Relaxed structures from a DFT study of H2 adsorbed on Ir(111), with a quarter layer of O in fcc hollows (2×2)

They can include metastable forms and reference structures, such as a clean host or a free molecule. Learned potentials proposed many of the starting structures, and made any amorphous part.

A slab (H2Ir64O4), relaxed in r2SCAN+rVV10 with the first 32 atoms held:
70
Lattice="10.8437 0 0 -5.4218 9.3909 0 0 0 25" pbc="T T F"
Ir 0 1.565 5
Ir 2.711 1.565 5
Ir 5.422 1.565 5
Ir 8.133 1.565 5
Ir -1.355 3.913 5
Ir 1.355 3.913 5
Ir 4.066 3.913 5
Ir 6.777 3.913 5
Ir -2.711 6.261 5
Ir 0 6.261 5
Ir 2.711 6.261 5
Ir 5.422 6.261 5
Ir -4.066 8.608 5
Ir -1.355 8.608 5
Ir 1.355 8.608 5
Ir 4.066 8.608 5
Ir 1.355 0.783 7.213
Ir 4.066 0.783 7.213
Ir 6.777 0.783 7.213
Ir 9.488 0.783 7.213
Ir 0 3.13 7.213
Ir 2.711 3.13 7.213
Ir 5.422 3.13 7.213
Ir 8.133 3.13 7.213
Ir -1.355 5.478 7.213
Ir 1.355 5.478 7.213
Ir 4.066 5.478 7.213
Ir 6.777 5.478 7.213
Ir -2.711 7.826 7.213
Ir 0 7.826 7.213
Ir 2.711 7.826 7.213
Ir 5.422 7.826 7.213
Ir 2.71 0.002 9.382
Ir 5.426 0.004 9.38
Ir 1.363 2.349 9.397
Ir -1.355 2.35 9.379
Ir 4.069 2.355 9.397
Ir 6.773 2.35 9.409
Ir 0.005 4.689 9.386
Ir 2.723 4.688 9.386
Ir 5.417 4.69 9.396
Ir 8.132 4.69 9.38
Ir -1.352 7.041 9.395
Ir 1.364 7.042 9.386
Ir 4.069 7.037 9.397
Ir 6.775 7.044 9.382
Ir -5.415 9.387 9.377
Ir 2.709 9.39 9.379
Ir 0.044 1.592 11.629
Ir 2.64 1.586 11.63
Ir 5.483 1.554 11.647
Ir 8.104 1.582 11.622
Ir 1.337 3.839 11.63
Ir -1.357 3.913 11.558
Ir 6.818 3.866 11.647
Ir -2.652 6.298 11.63
Ir -0.066 6.299 11.629
Ir 2.766 6.313 11.63
Ir 5.369 6.311 11.63
Ir -1.359 8.538 11.63
Ir -4.067 8.609 11.556
Ir 1.355 8.61 11.558
Ir 4.065 8.557 11.629
Ir 4.033 3.932 11.683
H 5.326 3.186 12.654
O 4.035 0.75 12.845
O 1.34 5.487 12.821
O 6.79 5.521 12.845
O 9.498 0.777 12.859
H 3.738 4.103 13.227

A slab (H2Ir64O4), relaxed in r2SCAN+rVV10 with the first 32 atoms held:
70
Lattice="10.8437 0 0 -5.4218 9.3909 0 0 0 25" pbc="T T F"
Ir 0 1.565 5
Ir 2.711 1.565 5
Ir 5.422 1.565 5
Ir 8.133 1.565 5
Ir -1.355 3.913 5
Ir 1.355 3.913 5
Ir 4.066 3.913 5
Ir 6.777 3.913 5
Ir -2.711 6.261 5
Ir 0 6.261 5
Ir 2.711 6.261 5
Ir 5.422 6.261 5
Ir -4.066 8.608 5
Ir -1.355 8.608 5
Ir 1.355 8.608 5
Ir 4.066 8.608 5
Ir 1.355 0.783 7.213
Ir 4.066 0.783 7.213
Ir 6.777 0.783 7.213
Ir 9.488 0.783 7.213
Ir 0 3.13 7.213
Ir 2.711 3.13 7.213
Ir 5.422 3.13 7.213
Ir 8.133 3.13 7.213
Ir -1.355 5.478 7.213
Ir 1.355 5.478 7.213
Ir 4.066 5.478 7.213
Ir 6.777 5.478 7.213
Ir -2.711 7.826 7.213
Ir 0 7.826 7.213
Ir 2.711 7.826 7.213
Ir 5.422 7.826 7.213
Ir -1.347 2.347 9.387
Ir 1.358 2.341 9.397
Ir 4.064 2.348 9.382
Ir 6.78 2.346 9.395
Ir -2.706 4.699 9.38
Ir -0.002 4.694 9.379
Ir 2.718 4.691 9.377
Ir 5.42 4.697 9.382
Ir -1.36 7.046 9.409
Ir 1.356 7.046 9.379
Ir 4.073 7.044 9.397
Ir -4.064 7.05 9.396
Ir -5.409 9.384 9.386
Ir -2.716 9.385 9.397
Ir -0.001 9.385 9.38
Ir 2.716 9.384 9.386
Ir 0.054 1.618 11.63
Ir 2.658 1.616 11.63
Ir 5.48 1.603 11.63
Ir 8.066 1.604 11.629
Ir 6.774 3.843 11.63
Ir -1.357 3.915 11.558
Ir 1.353 3.862 11.629
Ir 4.065 3.913 11.556
Ir -2.651 6.249 11.647
Ir -0.029 6.277 11.622
Ir 2.754 6.288 11.628
Ir 5.351 6.281 11.63
Ir 4.048 8.534 11.63
Ir -1.315 8.562 11.647
Ir 1.353 8.608 11.558
Ir -4.1 8.628 11.683
H -2.806 7.881 12.652
O 4.078 0.826 12.845
O 9.472 0.791 12.821
O 6.746 5.446 12.845
O 1.365 5.473 12.859
H -4.395 8.796 13.228

A slab (H2Ir64O4), relaxed in r2SCAN+rVV10 with the first 32 atoms held:
70
Lattice="10.8437 0 0 -5.4218 9.3909 0 0 0 25" pbc="T T F"
Ir 0 1.565 5
Ir 2.711 1.565 5
Ir 5.422 1.565 5
Ir 8.133 1.565 5
Ir -1.355 3.913 5
Ir 1.355 3.913 5
Ir 4.066 3.913 5
Ir 6.777 3.913 5
Ir -2.711 6.261 5
Ir 0 6.261 5
Ir 2.711 6.261 5
Ir 5.422 6.261 5
Ir -4.066 8.608 5
Ir -1.355 8.608 5
Ir 1.355 8.608 5
Ir 4.066 8.608 5
Ir 1.355 0.783 7.213
Ir 4.066 0.783 7.213
Ir 6.777 0.783 7.213
Ir 9.488 0.783 7.213
Ir 0 3.13 7.213
Ir 2.711 3.13 7.213
Ir 5.422 3.13 7.213
Ir 8.133 3.13 7.213
Ir -1.355 5.478 7.213
Ir 1.355 5.478 7.213
Ir 4.066 5.478 7.213
Ir 6.777 5.478 7.213
Ir -2.711 7.826 7.213
Ir 0 7.826 7.213
Ir 2.711 7.826 7.213
Ir 5.422 7.826 7.213
Ir 0.004 0.004 9.38
Ir 8.131 0.002 9.382
Ir 6.784 2.349 9.397
Ir -1.353 2.355 9.397
Ir 1.351 2.35 9.409
Ir 4.066 2.35 9.379
Ir -2.699 4.688 9.386
Ir -0.005 4.69 9.397
Ir 2.71 4.69 9.38
Ir 5.426 4.689 9.386
Ir -4.058 7.042 9.386
Ir -1.353 7.037 9.397
Ir 1.353 7.044 9.382
Ir 4.069 7.041 9.395
Ir -2.713 9.39 9.379
Ir 0.007 9.387 9.377
Ir 0.061 1.554 11.647
Ir 2.682 1.582 11.622
Ir 5.465 1.592 11.629
Ir 8.062 1.586 11.63
Ir 6.759 3.839 11.63
Ir 1.396 3.866 11.647
Ir 4.064 3.913 11.558
Ir -2.656 6.314 11.63
Ir -0.053 6.311 11.63
Ir 2.77 6.298 11.63
Ir 5.355 6.299 11.629
Ir 4.063 8.538 11.63
Ir -4.067 8.61 11.558
Ir -1.357 8.557 11.629
Ir 1.354 8.609 11.556
Ir -1.39 3.932 11.683
H -0.096 3.184 12.652
O 9.457 0.75 12.845
O 1.368 5.521 12.845
O 6.762 5.487 12.821
O 4.076 0.777 12.859
H -1.685 4.103 13.227

A slab (H2Ir64O4), relaxed in r2SCAN+rVV10 with the first 32 atoms held:
70
Lattice="10.8437 0 0 -5.4218 9.3909 0 0 0 25" pbc="T T F"
Ir 0 1.565 5
Ir 2.711 1.565 5
Ir 5.422 1.565 5
Ir 8.133 1.565 5
Ir -1.355 3.913 5
Ir 1.355 3.913 5
Ir 4.066 3.913 5
Ir 6.777 3.913 5
Ir -2.711 6.261 5
Ir 0 6.261 5
Ir 2.711 6.261 5
Ir 5.422 6.261 5
Ir -4.066 8.608 5
Ir -1.355 8.608 5
Ir 1.355 8.608 5
Ir 4.066 8.608 5
Ir 1.355 0.783 7.213
Ir 4.066 0.783 7.213
Ir 6.777 0.783 7.213
Ir 9.488 0.783 7.213
Ir 0 3.13 7.213
Ir 2.711 3.13 7.213
Ir 5.422 3.13 7.213
Ir 8.133 3.13 7.213
Ir -1.355 5.478 7.213
Ir 1.355 5.478 7.213
Ir 4.066 5.478 7.213
Ir 6.777 5.478 7.213
Ir -2.711 7.826 7.213
Ir 0 7.826 7.213
Ir 2.711 7.826 7.213
Ir 5.422 7.826 7.213
Ir 1.359 2.346 9.395
Ir 4.074 2.347 9.386
Ir 6.78 2.341 9.397
Ir 9.486 2.348 9.382
Ir -2.704 4.691 9.377
Ir -0.001 4.697 9.382
Ir 2.715 4.699 9.38
Ir 5.419 4.694 9.379
Ir -4.066 7.046 9.379
Ir -1.348 7.044 9.397
Ir 4.062 7.046 9.409
Ir 1.358 7.05 9.396
Ir -2.706 9.384 9.386
Ir 0.013 9.384 9.386
Ir 2.706 9.385 9.397
Ir 5.421 9.385 9.381
Ir 0.059 1.603 11.63
Ir 2.644 1.604 11.629
Ir 5.476 1.618 11.63
Ir 8.079 1.616 11.63
Ir 1.352 3.843 11.63
Ir -1.357 3.914 11.556
Ir 4.065 3.915 11.558
Ir 6.775 3.862 11.629
Ir 2.772 6.249 11.646
Ir -2.668 6.288 11.629
Ir -0.071 6.281 11.63
Ir 5.393 6.277 11.622
Ir -1.374 8.534 11.63
Ir -4.069 8.608 11.558
Ir 4.106 8.562 11.647
Ir 1.321 8.628 11.683
H 2.615 7.882 12.652
O 4.051 0.791 12.821
O 9.5 0.827 12.845
O 1.324 5.446 12.845
O 6.787 5.473 12.859
H 1.027 8.799 13.227

A slab (H2Ir64O4), relaxed in r2SCAN+rVV10 with the first 32 atoms held:
70
Lattice="10.8437 0 0 -5.4218 9.3909 0 0 0 25" pbc="T T F"
Ir 0 1.565 5
Ir 2.711 1.565 5
Ir 5.422 1.565 5
Ir 8.133 1.565 5
Ir -1.355 3.913 5
Ir 1.355 3.913 5
Ir 4.066 3.913 5
Ir 6.777 3.913 5
Ir -2.711 6.261 5
Ir 0 6.261 5
Ir 2.711 6.261 5
Ir 5.422 6.261 5
Ir -4.066 8.608 5
Ir -1.355 8.608 5
Ir 1.355 8.608 5
Ir 4.066 8.608 5
Ir 1.355 0.783 7.213
Ir 4.066 0.783 7.213
Ir 6.777 0.783 7.213
Ir 9.488 0.783 7.213
Ir 0 3.13 7.213
Ir 2.711 3.13 7.213
Ir 5.422 3.13 7.213
Ir 8.133 3.13 7.213
Ir -1.355 5.478 7.213
Ir 1.355 5.478 7.213
Ir 4.066 5.478 7.213
Ir 6.777 5.478 7.213
Ir -2.711 7.826 7.213
Ir 0 7.826 7.213
Ir 2.711 7.826 7.213
Ir 5.422 7.826 7.213
Ir 0.007 0.001 9.383
Ir 1.354 2.348 9.397
Ir 4.069 2.349 9.379
Ir 6.785 2.347 9.398
Ir -1.352 2.357 9.393
Ir -2.701 4.689 9.391
Ir -0.004 4.688 9.395
Ir 2.714 4.687 9.378
Ir 5.428 4.686 9.384
Ir -4.057 7.041 9.383
Ir -1.352 7.031 9.412
Ir 1.354 7.04 9.383
Ir 4.07 7.039 9.395
Ir -2.709 9.386 9.379
Ir 0.007 9.384 9.377
Ir 2.712 9.39 9.385
Ir 0.068 1.587 11.627
Ir 2.662 1.592 11.632
Ir 5.471 1.589 11.629
Ir 8.064 1.588 11.626
Ir 1.373 3.848 11.628
Ir 6.76 3.839 11.633
Ir 4.068 3.908 11.555
Ir -2.687 6.329 11.65
Ir -0.02 6.319 11.647
Ir 2.775 6.288 11.63
Ir 5.359 6.291 11.63
Ir 4.068 8.53 11.631
Ir -4.063 8.607 11.559
Ir -1.354 8.576 11.621
Ir 1.358 8.605 11.56
Ir -1.353 3.876 11.683
H -1.362 5.361 12.652
O 9.486 0.765 12.821
O 1.399 5.471 12.848
O 6.737 5.468 12.842
O 4.07 0.793 12.856
H -1.356 3.557 13.231

A slab (H2Ir64O4), relaxed in r2SCAN+rVV10 with the first 32 atoms held:
70
Lattice="10.8437 0 0 -5.4218 9.3909 0 0 0 25" pbc="T T F"
Ir 0 1.565 5
Ir 2.711 1.565 5
Ir 5.422 1.565 5
Ir 8.133 1.565 5
Ir -1.355 3.913 5
Ir 1.355 3.913 5
Ir 4.066 3.913 5
Ir 6.777 3.913 5
Ir -2.711 6.261 5
Ir 0 6.261 5
Ir 2.711 6.261 5
Ir 5.422 6.261 5
Ir -4.066 8.608 5
Ir -1.355 8.608 5
Ir 1.355 8.608 5
Ir 4.066 8.608 5
Ir 1.355 0.783 7.213
Ir 4.066 0.783 7.213
Ir 6.777 0.783 7.213
Ir 9.488 0.783 7.213
Ir 0 3.13 7.213
Ir 2.711 3.13 7.213
Ir 5.422 3.13 7.213
Ir 8.133 3.13 7.213
Ir -1.355 5.478 7.213
Ir 1.355 5.478 7.213
Ir 4.066 5.478 7.213
Ir 6.777 5.478 7.213
Ir -2.711 7.826 7.213
Ir 0 7.826 7.213
Ir 2.711 7.826 7.213
Ir 5.422 7.826 7.213
Ir 0.005 0.004 9.38
Ir 8.131 0.002 9.382
Ir 6.784 2.349 9.397
Ir -1.353 2.355 9.396
Ir 1.351 2.35 9.409
Ir 4.066 2.35 9.379
Ir -2.699 4.688 9.386
Ir -0.005 4.69 9.396
Ir 2.71 4.69 9.38
Ir 5.427 4.689 9.386
Ir -4.058 7.042 9.386
Ir -1.353 7.037 9.397
Ir 1.353 7.044 9.382
Ir 4.07 7.041 9.395
Ir -2.713 9.39 9.379
Ir 0.007 9.387 9.377
Ir 0.061 1.554 11.647
Ir 2.682 1.582 11.622
Ir 5.465 1.593 11.629
Ir 8.062 1.586 11.63
Ir 6.759 3.839 11.63
Ir 1.396 3.866 11.648
Ir 4.064 3.913 11.558
Ir -2.656 6.313 11.63
Ir -0.053 6.311 11.63
Ir 2.77 6.299 11.63
Ir 5.355 6.299 11.629
Ir 4.063 8.538 11.63
Ir -4.067 8.61 11.558
Ir -1.357 8.557 11.629
Ir 1.354 8.609 11.556
Ir -1.389 3.932 11.683
H -0.093 3.185 12.655
O 9.457 0.75 12.845
O 1.368 5.522 12.845
O 6.762 5.487 12.821
O 4.076 0.777 12.859
H -1.685 4.099 13.227

A slab (H2Ir64O4), relaxed in r2SCAN+rVV10 with the first 32 atoms held:
70
Lattice="10.8437 0 0 -5.4218 9.3909 0 0 0 25" pbc="T T F"
Ir 0 1.565 5
Ir 2.711 1.565 5
Ir 5.422 1.565 5
Ir 8.133 1.565 5
Ir -1.355 3.913 5
Ir 1.355 3.913 5
Ir 4.066 3.913 5
Ir 6.777 3.913 5
Ir -2.711 6.261 5
Ir 0 6.261 5
Ir 2.711 6.261 5
Ir 5.422 6.261 5
Ir -4.066 8.608 5
Ir -1.355 8.608 5
Ir 1.355 8.608 5
Ir 4.066 8.608 5
Ir 1.355 0.783 7.213
Ir 4.066 0.783 7.213
Ir 6.777 0.783 7.213
Ir 9.488 0.783 7.213
Ir 0 3.13 7.213
Ir 2.711 3.13 7.213
Ir 5.422 3.13 7.213
Ir 8.133 3.13 7.213
Ir -1.355 5.478 7.213
Ir 1.355 5.478 7.213
Ir 4.066 5.478 7.213
Ir 6.777 5.478 7.213
Ir -2.711 7.826 7.213
Ir 0 7.826 7.213
Ir 2.711 7.826 7.213
Ir 5.422 7.826 7.213
Ir 1.358 2.346 9.395
Ir 4.074 2.347 9.387
Ir 6.78 2.341 9.397
Ir 9.486 2.348 9.382
Ir -2.704 4.691 9.377
Ir -0.002 4.697 9.382
Ir 2.715 4.699 9.381
Ir 5.419 4.694 9.38
Ir -4.066 7.046 9.379
Ir -1.348 7.044 9.397
Ir 4.062 7.046 9.409
Ir 1.358 7.05 9.396
Ir -2.706 9.384 9.387
Ir 0.012 9.384 9.386
Ir 2.705 9.385 9.397
Ir 5.421 9.385 9.38
Ir 0.058 1.603 11.63
Ir 2.644 1.603 11.629
Ir 5.476 1.617 11.63
Ir 8.08 1.615 11.63
Ir 1.352 3.843 11.63
Ir -1.357 3.913 11.556
Ir 4.065 3.914 11.558
Ir 6.775 3.861 11.629
Ir 2.77 6.248 11.646
Ir -2.668 6.287 11.628
Ir -0.072 6.281 11.63
Ir 5.392 6.276 11.622
Ir -1.374 8.534 11.63
Ir -4.069 8.608 11.558
Ir 4.107 8.561 11.647
Ir 1.321 8.626 11.685
H 2.612 7.884 12.655
O 4.05 0.791 12.821
O 9.501 0.825 12.846
O 1.323 5.446 12.845
O 6.786 5.472 12.859
H 1.026 8.8 13.228

A slab (H2Ir64O4), relaxed in rev-vdW-DF2 with the first 32 atoms held:
70
Lattice="10.9141 0 0 -5.4571 9.4519 0 0 0 25.1625" pbc="T T F"
Ir 0 1.575 5.032
Ir 2.729 1.575 5.032
Ir 5.457 1.575 5.032
Ir 8.186 1.575 5.032
Ir -1.364 3.938 5.032
Ir 1.364 3.938 5.032
Ir 4.092 3.938 5.032
Ir 6.821 3.938 5.032
Ir -2.729 6.302 5.032
Ir 0 6.302 5.032
Ir 2.729 6.302 5.032
Ir 5.457 6.302 5.032
Ir -4.092 8.664 5.032
Ir -1.364 8.664 5.032
Ir 1.364 8.664 5.032
Ir 4.092 8.664 5.032
Ir 1.364 0.788 7.26
Ir 4.092 0.788 7.26
Ir 6.821 0.788 7.26
Ir 9.55 0.788 7.26
Ir 0 3.15 7.26
Ir 2.729 3.15 7.26
Ir 5.457 3.15 7.26
Ir 8.186 3.15 7.26
Ir -1.364 5.514 7.26
Ir 1.364 5.514 7.26
Ir 4.092 5.514 7.26
Ir 6.821 5.514 7.26
Ir -2.729 7.877 7.26
Ir 0 7.877 7.26
Ir 2.729 7.877 7.26
Ir 5.457 7.877 7.26
Ir 4.1 2.362 9.447
Ir 9.547 2.363 9.444
Ir -2.723 4.723 9.439
Ir -0.001 4.728 9.444
Ir 2.732 4.73 9.442
Ir 5.455 4.725 9.441
Ir -4.093 7.091 9.441
Ir -2.724 9.446 9.447
Ir 0.011 9.445 9.448
Ir 5.455 9.447 9.442
Ir 1.367 2.361 9.462
Ir 6.824 2.357 9.464
Ir -1.358 7.09 9.464
Ir 1.366 7.097 9.459
Ir 4.088 7.092 9.477
Ir 2.723 9.447 9.459
Ir -1.365 3.939 11.63
Ir 4.092 3.94 11.633
Ir -4.095 8.664 11.633
Ir 0.054 1.611 11.703
Ir 2.668 1.61 11.703
Ir 5.505 1.625 11.703
Ir 8.138 1.624 11.704
Ir 1.361 3.874 11.703
Ir 6.819 3.89 11.701
Ir -2.688 6.327 11.701
Ir -0.066 6.318 11.704
Ir 2.784 6.286 11.718
Ir 5.431 6.316 11.696
Ir -1.383 8.598 11.703
Ir 4.134 8.623 11.718
Ir 1.33 8.684 11.753
H 2.631 7.933 12.733
O 4.077 0.797 12.919
O 9.563 0.832 12.94
O 1.333 5.48 12.94
O 6.832 5.508 12.95
H 1.03 8.857 13.312

A slab (H2Ir64O4), relaxed in vdW-DF2 with the first 32 atoms held:
70
Lattice="11.2731 0 0 -5.6365 9.7628 0 0 0 25.99" pbc="T T F"
Ir 0 1.627 5.198
Ir 2.818 1.627 5.198
Ir 5.637 1.627 5.198
Ir 8.455 1.627 5.198
Ir -1.409 4.068 5.198
Ir 1.409 4.068 5.198
Ir 4.227 4.068 5.198
Ir 7.045 4.068 5.198
Ir -2.818 6.509 5.198
Ir 0 6.509 5.198
Ir 2.818 6.509 5.198
Ir 5.637 6.509 5.198
Ir -4.227 8.949 5.198
Ir -1.409 8.949 5.198
Ir 1.409 8.949 5.198
Ir 4.227 8.949 5.198
Ir 1.409 0.814 7.499
Ir 4.227 0.814 7.499
Ir 7.045 0.814 7.499
Ir 9.864 0.814 7.499
Ir 0 3.254 7.499
Ir 2.818 3.254 7.499
Ir 5.637 3.254 7.499
Ir 8.455 3.254 7.499
Ir -1.409 5.695 7.499
Ir 1.409 5.695 7.499
Ir 4.227 5.695 7.499
Ir 7.045 5.695 7.499
Ir -2.818 8.136 7.499
Ir 0 8.136 7.499
Ir 2.818 8.136 7.499
Ir 5.637 8.136 7.499
Ir 9.86 2.439 9.744
Ir -2.81 4.877 9.736
Ir -0.001 4.886 9.744
Ir 2.823 4.888 9.742
Ir 5.635 4.881 9.739
Ir -4.228 7.324 9.739
Ir 5.634 9.755 9.742
Ir 1.41 2.44 9.767
Ir 4.235 2.438 9.751
Ir 7.045 2.433 9.767
Ir -1.403 7.326 9.767
Ir 1.412 7.331 9.764
Ir 4.221 7.326 9.774
Ir -2.812 9.758 9.75
Ir 0.016 9.753 9.75
Ir 2.812 9.756 9.764
Ir -1.409 4.068 11.999
Ir 4.226 4.071 12.001
Ir -4.231 8.948 12.001
Ir 0.093 1.689 12.106
Ir 2.709 1.69 12.104
Ir 5.729 1.706 12.106
Ir 8.362 1.705 12.105
Ir 1.403 3.956 12.106
Ir 7.045 3.984 12.107
Ir 2.929 6.506 12.125
Ir 5.575 6.544 12.099
Ir -2.746 6.551 12.107
Ir -0.114 6.55 12.105
Ir -1.431 8.83 12.106
Ir 4.285 8.854 12.125
Ir 1.368 8.973 12.17
H 2.669 8.222 13.118
O 4.209 0.824 13.22
O 9.875 0.854 13.251
O 1.379 5.665 13.25
O 7.053 5.691 13.288
H 1.062 9.15 13.736

A slab (H2Ir64O4), relaxed in RPBE with the first 32 atoms held:
70
Lattice="10.9911 0 0 -5.4956 9.5186 0 0 0 25.34" pbc="T T F"
Ir 0 1.586 5.068
Ir 2.748 1.586 5.068
Ir 5.496 1.586 5.068
Ir 8.244 1.586 5.068
Ir -1.373 3.966 5.068
Ir 1.373 3.966 5.068
Ir 4.121 3.966 5.068
Ir 6.869 3.966 5.068
Ir -2.748 6.346 5.068
Ir 0 6.346 5.068
Ir 2.748 6.346 5.068
Ir 5.496 6.346 5.068
Ir -4.121 8.725 5.068
Ir -1.373 8.725 5.068
Ir 1.373 8.725 5.068
Ir 4.121 8.725 5.068
Ir 1.373 0.794 7.311
Ir 4.121 0.794 7.311
Ir 6.869 0.794 7.311
Ir 9.617 0.794 7.311
Ir 0 3.173 7.311
Ir 2.748 3.173 7.311
Ir 5.496 3.173 7.311
Ir 8.244 3.173 7.311
Ir -1.373 5.553 7.311
Ir 1.373 5.553 7.311
Ir 4.121 5.553 7.311
Ir 6.869 5.553 7.311
Ir -2.748 7.932 7.311
Ir 0 7.932 7.311
Ir 2.748 7.932 7.311
Ir 5.496 7.932 7.311
Ir 1.377 2.378 9.527
Ir 4.13 2.378 9.511
Ir 6.872 2.373 9.53
Ir 9.615 2.38 9.507
Ir -2.742 4.756 9.501
Ir -0.001 4.761 9.506
Ir 2.751 4.763 9.504
Ir 5.493 4.758 9.504
Ir -4.122 7.141 9.504
Ir -1.367 7.141 9.53
Ir 1.376 7.147 9.521
Ir 4.117 7.142 9.543
Ir -2.743 9.512 9.511
Ir 0.012 9.512 9.511
Ir 2.742 9.513 9.521
Ir 5.494 9.514 9.504
Ir -1.376 3.967 11.705
Ir 4.12 3.969 11.708
Ir -4.125 8.725 11.708
Ir 0.055 1.623 11.785
Ir 2.685 1.623 11.785
Ir 5.544 1.636 11.786
Ir 8.195 1.636 11.786
Ir 1.37 3.9 11.785
Ir 6.867 3.917 11.783
Ir 2.803 6.33 11.802
Ir -2.707 6.372 11.783
Ir -0.067 6.362 11.786
Ir 5.47 6.36 11.778
Ir -1.393 8.659 11.785
Ir 1.34 8.745 11.839
Ir 4.163 8.685 11.803
H 2.649 7.99 12.8
O 4.102 0.805 13.012
O 9.633 0.841 13.034
O 1.34 5.514 13.034
O 6.88 5.546 13.044
H 1.051 8.912 13.395
